Relaxed point defects in Cd3B2O6 (Pnnm)

Each is one defect in a periodic cell, named by the atoms that it adds and removes. Nearby atoms may have rearranged, and its site needn't be the most stable one. Unless it was free, the lattice is the bulk crystal's, which may come from another functional.

O in place of one Cd atom (B16Cd23O49, charge -2), loosely relaxed in r2SCAN:
88
Lattice="-5.9948 0 9.0329 -5.9948 0 -9.0329 -5.9948 -9.5771 0" pbc="T T T"
B -7.679 -2.699 -9.012
O -10.718 -6.346 -7.852
Cd -9.001 -4.847 -7.322
Cd -5.981 -2.309 -6.27
Cd -11.976 -7.218 -6.23
O -10.277 -8.705 -5.67
O -7.682 -5.655 -5.677
O -10.282 -3.947 -5.684
O -7.701 -0.867 -5.673
B -10.539 -9.409 -4.504
O -13.051 -8.425 -4.511
O -10.911 -5.963 -4.511
B -7.415 -4.957 -4.496
B -10.541 -4.636 -4.502
O -7.049 -3.632 -4.504
Cd -8.979 -2.407 -4.461
O -4.908 -1.157 -4.514
B -7.433 -0.171 -4.493
Cd -8.975 -7.191 -4.45
O -10.299 -8.724 -3.316
O -7.652 -5.658 -3.317
O -10.283 -3.95 -3.323
O -7.673 -0.856 -3.31
Cd -11.989 -7.197 -2.794
Cd -5.969 -2.378 -2.77
Cd -8.96 -4.784 -1.658
Cd -3 -0.106 -1.739
Cd -9.067 0 -1.664
O -6.97 -8.881 -1.344
O -13.251 -8.057 -1.174
O -10.629 -6.338 -1.198
O -7.304 -3.25 -1.172
O -10.566 -1.608 -1.214
O -4.664 -1.552 -1.178
O -7.516 -7.522 -1.083
O -10.073 -8.368 -0.028
O -15.855 -8.257 -0.018
B -13.549 -7.38 0.004
B -10.429 -7.048 -0.01
B -4.432 -7.043 -0.007
O -13.885 -6.034 0.002
Cd -11.967 -4.816 -0.033
Cd -5.942 -4.714 0.028
O -10.101 -3.609 -0.005
O -4.026 -3.604 0.038
B -7.542 -2.53 0.003
B -10.418 -2.237 -0.006
B -4.087 -2.154 0.035
O -2.574 -1.633 0.047
O -7.892 -1.212 -0.032
Cd -5.969 -0.059 0.039
B -7.635 -7.149 0.255
O -7.914 -5.806 0.255
O -13.284 -8.056 1.19
O -10.692 -6.359 1.171
O -13.254 -3.294 1.192
O -7.312 -3.194 1.2
O -10.572 -1.618 1.211
O -4.662 -1.521 1.22
O -7.468 -7.944 1.319
Cd -15.081 -9.571 1.636
Cd -8.949 -9.576 1.676
Cd -9.052 -4.664 1.755
Cd -12.001 -7.199 2.8
Cd -5.957 -2.383 2.793
O -7.683 -0.844 3.234
O -10.308 -8.717 3.284
O -7.684 -5.6 3.368
O -10.358 -3.926 3.372
Cd -8.967 -7.17 4.415
Cd -8.988 -2.419 4.437
B -7.447 -0.199 4.438
B -10.508 -9.41 4.47
O -13.067 -8.45 4.501
O -10.916 -5.967 4.531
O -4.893 -1.153 4.503
B -7.411 -4.933 4.558
B -10.575 -4.638 4.554
O -7.027 -3.614 4.561
O -10.194 -8.711 5.628
O -7.722 -0.947 5.579
O -7.669 -5.644 5.729
O -10.293 -3.947 5.723
Cd -11.931 -7.316 6.236
Cd -5.965 -2.299 6.282
Cd -9.016 -4.834 7.354
O -10.737 -6.332 7.853
O -7.286 -3.263 7.859

O in place of one Cd atom (B16Cd23O49, charge -4), loosely relaxed in r2SCAN:
88
Lattice="-5.9948 0 9.0329 -5.9948 0 -9.0329 -5.9948 -9.5771 0" pbc="T T T"
O -10.658 -6.281 -7.887
O -11.471 -9.178 -7.552
Cd -8.938 -4.787 -7.342
Cd -5.997 -1.493 -6.727
Cd -12.03 -7.46 -6.425
O -7.689 -5.653 -5.705
O -10.303 -3.959 -5.736
O -7.893 -0.828 -5.648
O -9.867 -8.782 -5.36
O -10.934 -5.981 -4.554
B -10.58 -4.658 -4.559
O -13.145 -8.42 -4.521
B -7.405 -4.956 -4.531
O -7.078 -3.646 -4.501
Cd -8.973 -2.458 -4.532
O -4.945 -1.168 -4.544
B -7.537 -0.156 -4.477
B -10.48 -9.456 -4.345
Cd -8.984 -7.156 -4.313
O -10.332 -3.954 -3.378
O -7.644 -5.686 -3.348
O -7.714 -0.873 -3.311
O -10.515 -8.81 -3.124
Cd -5.945 -2.384 -2.861
Cd -12.08 -7.177 -2.819
Cd -8.97 -4.811 -1.777
Cd -9.062 -0.066 -1.664
Cd -2.98 -0.013 -1.698
O -13.307 -8.072 -1.225
O -10.693 -6.34 -1.224
O -4.761 -6.288 -1.213
O -7.295 -3.239 -1.248
O -4.682 -1.56 -1.195
O -7.484 -8.021 -1.145
O -10.6 -1.618 -1.041
O -10.089 -3.781 -0.166
O -10.212 -8.384 -0.066
O -15.395 -7.913 -0.129
O -7.819 -5.885 -0.14
B -7.51 -2.543 -0.063
O -7.87 -1.232 -0.066
Cd -6.044 -0.026 -0.053
B -13.893 -7.452 -0.047
B -7.723 -7.278 -0.007
B -10.522 -7.06 -0.049
O -13.909 -5.98 -0.045
Cd -12.02 -4.832 0.042
Cd -5.93 -4.693 -0.014
O -3.986 -3.573 0.024
B -1.655 -2.616 -0.018
B -10.254 -2.408 0.039
B -4.107 -2.128 -0.002
O -2.553 -1.556 -0.01
O -7.272 -3.238 1.125
O -13.39 -8.083 1.176
O -10.737 -6.386 1.156
O -13.17 -3.13 1.167
O -4.662 -1.511 1.201
O -7.902 -7.741 1.259
O -10.064 -2.027 1.337
Cd -15.251 -9.501 1.631
Cd -8.953 -4.854 1.594
Cd -9.061 -9.515 1.663
Cd -12.098 -7.263 2.77
Cd -5.965 -2.376 2.762
O -7.573 -5.657 3.264
O -10.134 -4.143 3.345
O -7.602 -0.857 3.268
O -10.383 -8.733 3.362
Cd -9.034 -2.402 4.134
Cd -9.013 -7.151 4.316
B -7.403 -4.947 4.445
B -10.522 -4.712 4.528
O -7.041 -3.622 4.478
B -7.451 -0.206 4.482
B -10.569 -9.418 4.557
O -13.028 -8.472 4.57
O -10.971 -6.023 4.565
O -4.903 -1.179 4.578
O -7.736 -5.632 5.62
O -7.782 -0.928 5.631
O -10.28 -8.721 5.719
O -10.317 -3.959 5.682
Cd -12.036 -7.307 6.318
Cd -5.96 -2.327 6.287
Cd -8.991 -4.759 7.286
O -7.287 -3.235 7.835
B -10.312 -6.878 8.99

O in place of one Cd atom (B16Cd23O49, charge -1, atomic moments summing to 0.9 μB), loosely relaxed in r2SCAN:
88
Lattice="-5.9948 0 9.0329 -5.9948 0 -9.0329 -5.9948 -9.5771 0" pbc="T T T"
O -7.287 -3.259 -7.851
Cd -9.008 -4.835 -7.32
Cd -5.98 -2.306 -6.266
Cd -11.944 -7.2 -6.189
O -10.269 -8.698 -5.68
O -7.687 -5.649 -5.674
O -10.299 -3.931 -5.701
O -7.703 -0.867 -5.663
B -10.551 -9.389 -4.511
O -13.051 -8.427 -4.499
Cd -8.99 -7.162 -4.48
O -10.912 -5.94 -4.504
B -7.422 -4.943 -4.499
B -10.556 -4.611 -4.516
O -7.067 -3.619 -4.513
Cd -9.001 -2.391 -4.492
O -4.914 -1.137 -4.504
B -7.44 -0.171 -4.48
O -10.318 -8.686 -3.33
O -7.646 -5.643 -3.306
O -10.312 -3.909 -3.343
O -7.698 -0.853 -3.301
Cd -12.018 -7.166 -2.805
Cd -6.002 -2.401 -2.793
Cd -3.132 -0.156 -1.773
Cd -15.067 -9.573 -1.666
Cd -9.005 -4.729 -1.715
O -13.233 -8.05 -1.162
O -10.629 -6.318 -1.23
O -7.339 -3.26 -1.169
O -10.579 -1.602 -1.192
O -4.747 -1.579 -1.166
O -7.109 -7.981 -0.954
O -6.776 -9.289 -0.789
O -9.972 -8.357 -0.105
B -10.381 -7.043 -0.066
O -15.89 -8.258 -0.026
B -13.534 -7.362 0.007
B -4.428 -7.028 -0.014
O -13.878 -6.02 -0.002
O -7.872 -6.001 0.012
Cd -11.972 -4.811 -0.016
Cd -5.956 -4.701 0.013
O -10.104 -3.616 -0.006
O -4.041 -3.598 0.03
B -1.708 -2.691 -0.003
B -7.564 -2.54 0.009
B -10.417 -2.236 0.013
B -4.124 -2.16 0.033
O -2.605 -1.616 -0.003
O -7.899 -1.22 -0.001
Cd -5.977 -0.047 0.042
B -7.568 -7.274 0.302
O -10.649 -6.387 1.135
O -13.277 -8.045 1.196
O -4.744 -6.337 1.17
O -7.331 -3.236 1.197
O -10.561 -1.613 1.226
O -4.682 -1.523 1.228
O -7.531 -7.938 1.439
Cd -15.084 -9.562 1.641
Cd -9.012 -4.755 1.681
Cd -2.992 -0.036 1.7
Cd -11.997 -7.179 2.786
Cd -5.984 -2.368 2.799
O -10.328 -8.705 3.3
O -7.668 -5.578 3.325
O -10.317 -3.907 3.306
O -7.674 -0.789 3.312
Cd -8.948 -7.172 4.374
Cd -8.995 -2.382 4.393
B -10.544 -9.382 4.497
O -10.886 -5.94 4.456
B -7.429 -4.906 4.523
B -10.544 -4.607 4.486
O -7.061 -3.581 4.545
O -4.926 -1.125 4.53
B -7.448 -0.137 4.513
O -13.052 -8.393 4.581
O -10.242 -8.67 5.652
O -7.692 -5.63 5.686
O -10.293 -3.931 5.669
O -7.754 -0.863 5.667
Cd -11.884 -7.135 6.17
Cd -5.979 -2.284 6.28
Cd -9.014 -4.806 7.313
O -10.721 -6.304 7.845
O -7.297 -3.257 7.841

O in place of one Cd atom (B16Cd23O49, charge -3, atomic moments summing to 0.8 μB), loosely relaxed in r2SCAN:
88
Lattice="-5.9948 0 9.0329 -5.9948 0 -9.0329 -5.9948 -9.5771 0" pbc="T T T"
O -10.717 -6.331 -7.859
O -7.215 -3.181 -7.86
O -11.859 -9.393 -7.582
Cd -8.974 -4.787 -7.349
Cd -6.024 -1.791 -6.527
Cd -11.995 -7.496 -6.381
O -7.688 -5.636 -5.718
O -10.298 -3.955 -5.719
O -10.071 -8.712 -5.571
O -7.899 -0.84 -5.619
O -10.942 -5.981 -4.552
O -4.914 -1.147 -4.557
B -10.49 -9.413 -4.456
O -13.108 -8.431 -4.513
B -7.409 -4.928 -4.547
B -10.583 -4.659 -4.549
O -7.058 -3.612 -4.548
Cd -8.987 -2.455 -4.473
B -7.52 -0.164 -4.462
Cd -8.99 -7.143 -4.409
O -7.662 -5.636 -3.361
O -10.334 -3.961 -3.363
O -10.369 -8.739 -3.254
O -7.676 -0.872 -3.287
Cd -12.062 -7.183 -2.806
Cd -5.942 -2.399 -2.832
Cd -8.988 -4.797 -1.741
Cd -9.052 -0.042 -1.67
Cd -2.955 -0.001 -1.698
O -13.337 -8.064 -1.236
O -7.454 -8.011 -1.194
O -10.699 -6.324 -1.218
O -7.289 -3.257 -1.234
O -4.66 -1.538 -1.228
O -10.582 -1.582 -1.116
O -10.154 -8.359 -0.067
O -7.85 -5.912 -0.104
O -10.107 -3.699 -0.104
B -7.506 -2.554 -0.051
O -7.85 -1.237 -0.06
Cd -6.01 -0.01 -0.091
O -15.416 -7.978 -0.017
B -13.88 -7.459 -0.028
B -7.681 -7.302 -0.034
B -10.486 -7.039 -0.043
B -16.311 -6.919 -0.004
O -13.92 -6.001 -0.021
Cd -12.021 -4.84 0.032
Cd -5.949 -4.726 -0.016
O -4.033 -3.575 -0.002
B -1.663 -2.641 -0.016
B -10.287 -2.316 0.009
B -4.107 -2.125 -0.021
O -2.552 -1.575 -0.013
O -7.285 -3.244 1.142
O -13.313 -8.08 1.168
O -7.752 -7.831 1.224
O -10.687 -6.361 1.16
O -4.675 -1.505 1.172
O -10.165 -1.831 1.289
Cd -8.965 -4.818 1.634
Cd -15.039 -9.56 1.658
Cd -9.032 -9.547 1.666
Cd -12.06 -7.216 2.761
Cd -5.951 -2.38 2.753
O -10.372 -8.719 3.343
O -7.617 -5.668 3.281
O -10.227 -4.035 3.321
O -7.633 -0.864 3.305
Cd -8.995 -2.438 4.308
Cd -9.009 -7.154 4.378
B -10.566 -9.407 4.534
O -10.96 -5.989 4.532
B -7.408 -4.96 4.458
B -10.545 -4.669 4.5
O -7.036 -3.635 4.48
B -7.441 -0.199 4.508
O -13.072 -8.451 4.558
O -4.918 -1.162 4.558
O -7.72 -5.638 5.641
O -10.279 -8.707 5.699
O -10.302 -3.95 5.673
O -7.737 -0.92 5.663
Cd -12.033 -7.259 6.283
Cd -5.953 -2.336 6.286
Cd -8.986 -4.783 7.298
O -10.714 -6.34 7.84
O -7.281 -3.246 7.836

O in place of one B atom (B15Cd24O49, charge -1), loosely relaxed in r2SCAN:
88
Lattice="-5.9948 0 9.0329 -5.9948 0 -9.0329 -5.9948 -9.5771 0" pbc="T T T"
O -7.316 -3.233 -7.853
Cd -8.965 -4.748 -7.353
Cd -12.008 -7.199 -6.25
Cd -6.009 -2.413 -6.212
O -10.322 -8.718 -5.709
O -7.665 -5.628 -5.705
O -10.302 -3.906 -5.693
O -7.689 -0.867 -5.699
Cd -9.001 -7.182 -4.589
B -10.556 -9.404 -4.523
O -13.071 -8.421 -4.52
O -10.923 -5.948 -4.537
B -7.434 -4.953 -4.511
B -10.555 -4.623 -4.527
O -7.073 -3.626 -4.492
Cd -9 -2.393 -4.499
O -4.924 -1.156 -4.514
B -7.433 -0.169 -4.526
O -10.289 -8.71 -3.345
O -7.7 -5.665 -3.346
O -10.305 -3.947 -3.338
O -7.675 -0.868 -3.343
Cd -11.978 -7.181 -2.812
Cd -5.985 -2.38 -2.794
Cd -8.964 -9.561 -1.708
Cd -8.992 -4.817 -1.71
Cd -8.963 -0.089 -1.72
O -13.277 -7.991 -1.185
O -7.303 -8.044 -1.187
O -10.665 -6.342 -1.184
O -4.771 -6.09 -1.209
O -7.332 -3.248 -1.194
O -10.679 -1.729 -1.2
O -4.679 -1.479 -1.191
Cd -17.897 -9.572 -0.009
Cd -11.978 -9.506 0.005
O -15.906 -8.853 -0.049
O -10.031 -8.342 -0.001
B -7.531 -7.353 0.001
B -13.568 -7.32 0
B -10.409 -7.022 0.001
O -4.559 -6.86 0.049
O -13.888 -5.979 0.004
O -7.916 -6.036 0.001
Cd -11.987 -4.799 0
Cd -6.056 -4.698 -0.017
O -10.035 -3.691 0.006
O -4.06 -3.491 -0.019
B -7.537 -2.55 0.002
B -13.535 -2.532 -0.004
B -10.439 -2.364 -0.001
B -4.424 -2.179 -0.011
O -7.795 -1.227 -0.003
O -1.868 -1.198 -0.008
O -13.292 -7.997 1.188
O -7.301 -8.048 1.184
O -10.668 -6.345 1.189
O -7.342 -3.247 1.196
O -10.68 -1.717 1.195
O -4.677 -1.493 1.178
O -4.841 -5.956 1.326
Cd -8.96 -9.569 1.695
Cd -8.993 -4.816 1.712
Cd -8.985 -0.063 1.681
Cd -11.987 -7.177 2.808
Cd -5.993 -2.386 2.785
O -10.296 -8.712 3.323
O -7.692 -0.865 3.321
O -7.718 -5.664 3.353
O -10.31 -3.962 3.357
B -10.562 -9.408 4.499
O -13.076 -8.423 4.508
B -7.443 -4.955 4.517
B -10.558 -4.636 4.548
O -7.08 -3.628 4.497
Cd -9.005 -2.397 4.487
O -4.931 -1.159 4.495
B -7.444 -0.171 4.504
Cd -8.997 -7.193 4.578
O -10.925 -5.962 4.563
O -10.324 -8.724 5.687
O -7.669 -5.634 5.71
O -10.303 -3.925 5.717
O -7.694 -0.869 5.681
Cd -6.011 -2.405 6.206
Cd -12 -7.215 6.255
Cd -8.961 -4.766 7.362
O -7.309 -3.237 7.851

O in place of one B atom (B15Cd24O49, charge -3), relaxed in r2SCAN:
88
Lattice="-5.9948 0 9.0329 -5.9948 0 -9.0329 -5.9948 -9.5771 0" pbc="T T T"
Cd -8.88 -4.739 -7.388
O -10.427 -6.193 -7.006
Cd -5.96 -2.386 -6.25
Cd -12.085 -7.278 -6.196
O -7.473 -5.563 -5.861
O -10.341 -8.869 -5.698
O -7.66 -0.873 -5.737
O -10.266 -3.877 -5.506
Cd -9.193 -7.001 -5.15
B -7.437 -4.93 -4.632
B -7.425 -0.193 -4.555
B -10.55 -9.475 -4.468
O -13.106 -8.438 -4.519
O -7.029 -3.616 -4.522
Cd -8.976 -2.409 -4.456
O -4.913 -1.24 -4.438
O -11.011 -5.847 -4.276
B -10.579 -4.556 -4.315
O -7.932 -5.649 -3.568
O -7.651 -0.916 -3.384
O -10.332 -8.739 -3.335
O -10.312 -3.833 -3.145
Cd -11.956 -7.19 -2.753
Cd -5.969 -2.497 -2.742
Cd -8.865 -0.077 -1.752
Cd -9.006 -9.528 -1.689
Cd -8.881 -4.871 -1.679
O -5.306 -6.037 -1.472
O -7.47 -8.008 -1.344
O -13.216 -8.109 -1.243
O -10.602 -6.33 -1.161
O -7.286 -3.322 -1.171
O -4.667 -1.543 -1.164
O -10.689 -1.443 -1.159
O -5.68 -6.882 -0.296
B -7.245 -7.219 -0.164
Cd -17.525 -9.185 -0.095
O -15.31 -8.285 -0.082
B -13.985 -7.573 -0.052
O -14.024 -6.093 -0.086
Cd -12.089 -4.9 -0.135
B -13.52 -2.525 -0.051
O -1.874 -1.214 -0.055
Cd -11.979 -9.527 0.017
B -10.368 -7 0.031
O -7.944 -5.995 0.05
O -4.139 -3.578 0.027
O -10.184 -3.514 0.013
B -7.481 -2.641 -0.001
B -10.479 -2.181 0.018
B -4.447 -2.239 0.021
O -7.818 -1.318 0.016
O -10.063 -8.336 0.071
Cd -5.835 -4.957 0.794
O -7.138 -8.084 1.048
O -13.247 -3.227 1.137
O -13.281 -8.069 1.185
O -10.655 -6.279 1.187
O -7.267 -3.303 1.227
O -10.68 -1.451 1.185
O -4.659 -1.535 1.204
Cd -8.848 -9.529 1.612
Cd -9.027 -4.775 1.674
Cd -8.909 -0.032 1.697
Cd -11.949 -7.231 2.712
Cd -5.949 -2.397 2.851
O -10.235 -8.741 3.332
O -10.287 -3.919 3.339
O -7.703 -0.963 3.324
O -7.728 -5.65 3.364
O -13.223 -8.412 4.331
B -10.54 -9.412 4.511
O -10.929 -5.97 4.459
B -10.553 -4.653 4.492
O -7.069 -3.645 4.547
O -4.928 -1.153 4.525
B -7.498 -0.17 4.451
Cd -9.023 -7.182 4.626
B -7.457 -4.969 4.552
Cd -8.979 -2.439 4.619
O -10.347 -8.723 5.704
O -7.756 -5.645 5.731
O -10.285 -4.002 5.696
O -7.68 -0.81 5.671
Cd -12.28 -7.242 6.003
Cd -6.021 -2.335 6.275
Cd -9.207 -4.997 7.42
O -7.349 -3.271 7.815

O in place of one B atom (B15Cd24O49, charge -2, atomic moments summing to 0.9 μB), loosely relaxed in r2SCAN:
88
Lattice="-5.9948 0 9.0329 -5.9948 0 -9.0329 -5.9948 -9.5771 0" pbc="T T T"
O -7.274 -3.267 -7.866
Cd -8.944 -4.808 -7.382
Cd -5.978 -2.393 -6.253
Cd -12.079 -7.245 -6.195
O -10.338 -8.769 -5.717
O -7.64 -5.632 -5.748
O -7.671 -0.873 -5.724
O -10.258 -3.927 -5.619
Cd -9.048 -7.165 -4.68
B -7.451 -4.948 -4.555
B -10.549 -9.44 -4.514
O -13.087 -8.445 -4.504
O -7.049 -3.632 -4.52
Cd -8.986 -2.41 -4.514
O -4.918 -1.194 -4.494
B -7.432 -0.196 -4.536
O -10.937 -5.928 -4.419
B -10.55 -4.612 -4.436
O -10.276 -8.728 -3.359
O -7.791 -5.645 -3.409
O -7.683 -0.912 -3.366
O -10.306 -3.9 -3.261
Cd -11.964 -7.179 -2.765
Cd -5.986 -2.432 -2.775
Cd -14.905 -9.562 -1.739
Cd -8.971 -9.549 -1.682
Cd -8.945 -4.813 -1.665
O -7.38 -8.061 -1.282
O -5.135 -6.18 -1.288
O -13.21 -8.062 -1.231
O -10.599 -6.331 -1.176
O -10.678 -1.482 -1.187
O -4.663 -1.501 -1.197
O -7.284 -3.267 -1.142
O -5.566 -7.015 -0.16
Cd -17.745 -9.379 -0.08
B -7.25 -7.253 -0.087
Cd -12.072 -4.925 -0.066
Cd -11.981 -9.504 0.001
O -10.032 -8.344 0.028
O -15.269 -8.232 -0.021
B -13.967 -7.555 -0.014
B -10.353 -7.014 0.011
O -14.007 -6.066 -0.022
O -7.895 -5.998 -0.002
O -10.158 -3.539 -0.009
O -4.051 -3.522 -0.029
B -13.498 -2.559 -0.02
B -7.563 -2.54 0.013
B -10.466 -2.205 -0.007
B -4.418 -2.203 -0.019
O -7.878 -1.231 -0.033
O -1.805 -1.224 -0.022
Cd -6.009 -4.692 0.234
O -7.213 -8.079 1.114
O -13.223 -8.058 1.207
O -10.616 -6.305 1.183
O -7.402 -3.195 1.242
O -10.687 -1.485 1.166
O -4.674 -1.528 1.173
Cd -8.9 -9.546 1.631
O -4.871 -5.886 1.691
Cd -9.003 -4.792 1.684
Cd -8.922 0 1.7
Cd -11.965 -7.197 2.739
Cd -5.971 -2.42 2.809
O -10.254 -8.743 3.322
O -7.712 -0.941 3.341
O -7.765 -5.658 3.374
O -10.31 -3.93 3.357
O -13.13 -8.45 4.43
B -10.549 -9.43 4.492
O -10.941 -5.975 4.484
B -7.467 -4.969 4.543
B -10.567 -4.653 4.519
O -7.063 -3.652 4.524
O -4.931 -1.175 4.498
B -7.463 -0.205 4.491
Cd -9.012 -7.195 4.585
Cd -8.992 -2.44 4.577
O -10.341 -8.739 5.685
O -7.718 -5.649 5.73
O -10.302 -4.001 5.724
O -7.677 -0.868 5.694
Cd -12.141 -7.248 6.098
Cd -6.006 -2.393 6.252
Cd -9.085 -4.944 7.416
O -7.305 -3.287 7.839

Cd in place of one O atom (B16Cd25O47, charge +2), loosely relaxed in r2SCAN:
88
Lattice="-5.9948 0 9.0329 -5.9948 0 -9.0329 -5.9948 -9.5771 0" pbc="T T T"
Cd -8.863 -4.245 -7.261
Cd -9.568 -6.852 -6.969
Cd -12.172 -7.162 -6.231
Cd -5.951 -2.344 -6.224
O -10.183 -8.733 -5.701
O -7.827 -5.679 -5.736
O -10.361 -3.91 -5.7
O -7.702 -0.855 -5.729
O -13.091 -8.404 -4.554
B -7.495 -4.956 -4.582
O -7.129 -3.636 -4.626
O -4.896 -1.166 -4.557
B -7.431 -0.162 -4.557
B -10.531 -9.42 -4.539
O -10.888 -5.983 -4.548
B -10.558 -4.643 -4.523
Cd -9.005 -2.375 -4.436
Cd -9.007 -7.207 -3.968
O -7.658 -5.603 -3.356
O -7.631 -0.857 -3.361
O -10.392 -8.751 -3.32
O -10.29 -3.967 -3.34
Cd -12.052 -7.188 -2.818
Cd -6.009 -2.432 -2.846
Cd -8.949 -0.079 -1.767
Cd -8.952 -4.753 -1.687
Cd -3.042 -0.03 -1.706
O -7.345 -8.003 -1.253
O -10.618 -6.359 -1.254
O -7.242 -3.296 -1.163
O -10.681 -1.554 -1.235
O -4.703 -1.564 -1.208
O -13.257 -8.05 -1.108
O -4.785 -6.247 -1.098
Cd -11.979 -4.802 -0.162
O -16.083 -8.403 -0.138
B -13.495 -2.504 -0.092
O -10.087 -8.368 -0.006
B -13.598 -7.315 0.013
B -7.561 -7.342 -0.049
B -10.451 -7.041 -0.047
O -13.943 -5.981 -0.048
O -7.907 -6.015 0.024
O -10.069 -3.562 -0.035
O -4.104 -3.572 -0.001
B -7.528 -2.587 -0.011
B -10.436 -2.242 -0.049
B -4.463 -2.231 -0.022
O -7.879 -1.251 -0.047
O -1.958 -1.217 -0.047
Cd -5.99 -0.004 -0.038
Cd -6.002 -4.81 0.222
O -7.287 -8.074 1.108
O -10.775 -6.342 1.114
O -13.123 -3.164 1.082
O -10.685 -1.53 1.124
O -7.343 -3.238 1.207
O -4.691 -1.542 1.164
O -13.573 -7.967 1.256
Cd -9.018 -9.562 1.704
Cd -9.076 -4.782 1.687
Cd -8.938 -0.289 1.726
Cd -12.03 -7.192 2.795
Cd -6.002 -2.38 2.821
O -10.334 -8.7 3.33
O -7.758 -5.622 3.337
O -10.314 -3.915 3.334
O -7.623 -0.884 3.357
B -10.557 -9.395 4.516
O -13.116 -8.391 4.503
Cd -9.045 -7.169 4.523
O -10.972 -5.946 4.479
B -7.47 -4.942 4.524
B -10.588 -4.625 4.496
O -7.081 -3.631 4.527
O -4.904 -1.146 4.521
B -7.442 -0.151 4.527
Cd -8.985 -2.407 4.566
O -10.303 -8.705 5.709
O -7.712 -5.655 5.7
O -10.338 -3.954 5.694
O -7.709 -0.827 5.712
Cd -11.984 -7.17 6.175
Cd -5.989 -2.385 6.163
Cd -9.003 -4.722 7.31
O -7.312 -3.22 7.772
B -10.385 -7.132 8.819
Cd -6.036 -0.035 8.94

Cd in place of one O atom (B16Cd25O47, charge +4), loosely relaxed in r2SCAN:
88
Lattice="-5.9948 0 9.0329 -5.9948 0 -9.0329 -5.9948 -9.5771 0" pbc="T T T"
Cd -8.9 -4.453 -7.305
Cd -5.987 -2.368 -6.254
Cd -12.156 -7.256 -6.155
O -10.425 -8.768 -5.805
Cd -8.893 -7.263 -5.764
O -7.607 -5.549 -5.781
O -10.387 -4.028 -5.795
O -7.697 -0.838 -5.737
B -10.591 -9.427 -4.567
O -10.737 -6.117 -4.623
B -7.424 -4.895 -4.553
B -10.526 -4.749 -4.608
O -7.115 -3.562 -4.57
Cd -9.045 -2.404 -4.586
O -4.917 -1.179 -4.581
O -13.123 -8.425 -4.481
B -7.476 -0.181 -4.536
O -10.374 -8.793 -3.353
O -10.336 -4.022 -3.437
O -7.718 -0.89 -3.37
O -7.621 -5.55 -3.343
Cd -8.981 -7.182 -2.881
Cd -5.999 -2.347 -2.878
Cd -12.112 -7.232 -2.823
Cd -8.977 -4.469 -1.756
Cd -8.98 -0.115 -1.757
Cd -3.043 -0.286 -1.695
O -10.531 -6.397 -1.366
O -7.438 -7.955 -1.304
O -10.689 -1.58 -1.268
O -7.28 -3.149 -1.218
O -4.734 -6.227 -1.145
O -4.743 -1.611 -1.139
O -13.159 -7.932 -0.918
B -15.907 -7.02 -0.406
Cd -11.914 -4.793 -0.179
O -16.036 -8.335 -0.132
B -7.539 -7.267 -0.083
B -10.418 -7.062 -0.129
Cd -6.058 -4.732 -0.141
B -13.462 -2.584 -0.054
B -10.468 -2.23 -0.061
O -10.005 -8.369 -0.049
O -7.928 -5.949 -0.045
O -4.099 -3.614 0.025
O -10.049 -3.539 -0.013
B -7.516 -2.49 -0.016
B -4.454 -2.268 0.045
O -1.849 -1.273 -0.034
O -7.866 -1.157 -0.014
Cd -11.931 -9.564 0.117
O -14.707 -6.383 0.096
B -13.74 -7.451 0.211
O -7.143 -7.971 1.049
O -10.833 -6.331 0.975
O -13.158 -3.299 1.1
O -7.278 -3.205 1.147
O -10.765 -1.515 1.089
O -4.615 -1.562 1.223
O -13.501 -7.98 1.448
Cd -8.932 -9.552 1.671
Cd -8.978 -4.767 1.669
Cd -9.046 -0.271 1.682
Cd -11.835 -7.137 2.802
Cd -6.021 -2.38 2.819
O -10.298 -8.713 3.31
O -7.703 -5.662 3.344
O -10.309 -3.946 3.253
O -7.699 -0.805 3.353
B -10.563 -4.6 4.448
Cd -8.991 -2.393 4.433
B -10.552 -9.418 4.488
Cd -9.019 -7.173 4.538
O -10.914 -5.933 4.494
B -7.455 -4.95 4.522
O -7.104 -3.63 4.501
O -4.916 -1.164 4.479
B -7.505 -0.109 4.547
O -13.27 -8.319 4.565
O -10.343 -3.879 5.618
O -10.317 -8.729 5.687
O -7.69 -5.641 5.724
O -7.68 -0.85 5.709
Cd -5.997 -2.409 6.131
Cd -11.92 -7.169 6.162
Cd -9.053 -4.606 7.217
O -7.277 -3.323 7.802
Cd -11.973 -9.526 8.85
